Relaxed structures: Cu5Sn4 with Au on 7 of 15 Cu sites

The cell and atoms relaxed within their starting symmetry. The learned potential PET-MAD chose the sites of any additives.

The crystal (Au7Cu8Sn12), relaxed in r2SCAN:
27
Lattice="7.5506 -0.0295 -0.0257 -3.8009 6.5898 0.0141 -0.0347 -0.0984 10.7099" pbc="T T T"
Cu 2.439 -0.006 -0.007
Sn 5.133 0.084 -0.015
Sn 1.046 2.276 0.237
Cu 3.635 2.129 1.24
Cu 3.77 6.425 1.235
Cu -0.41 4.412 1.344
Sn 2.165 4.383 2.432
Sn 6.175 1.955 2.467
Cu 4.817 4.278 2.571
Sn 2.447 0.056 2.691
Au 3.624 2.231 3.911
Au -0.238 4.342 3.922
Au 3.614 6.456 3.903
Sn 1.074 2.16 5.203
Sn 4.893 -0.024 5.307
Sn 4.823 4.313 5.469
Au 7.381 -0.003 6.748
Au -0.111 4.266 6.695
Au 3.542 2.148 6.775
Sn -1.375 6.431 7.961
Cu 1.045 2.161 8.134
Sn 2.451 4.451 8.198
Sn 5.92 1.982 8.251
Cu 0.026 0.014 9.46
Cu 3.399 2.001 9.453
Au -0.177 4.307 9.499
Sn 4.659 4.141 10.545
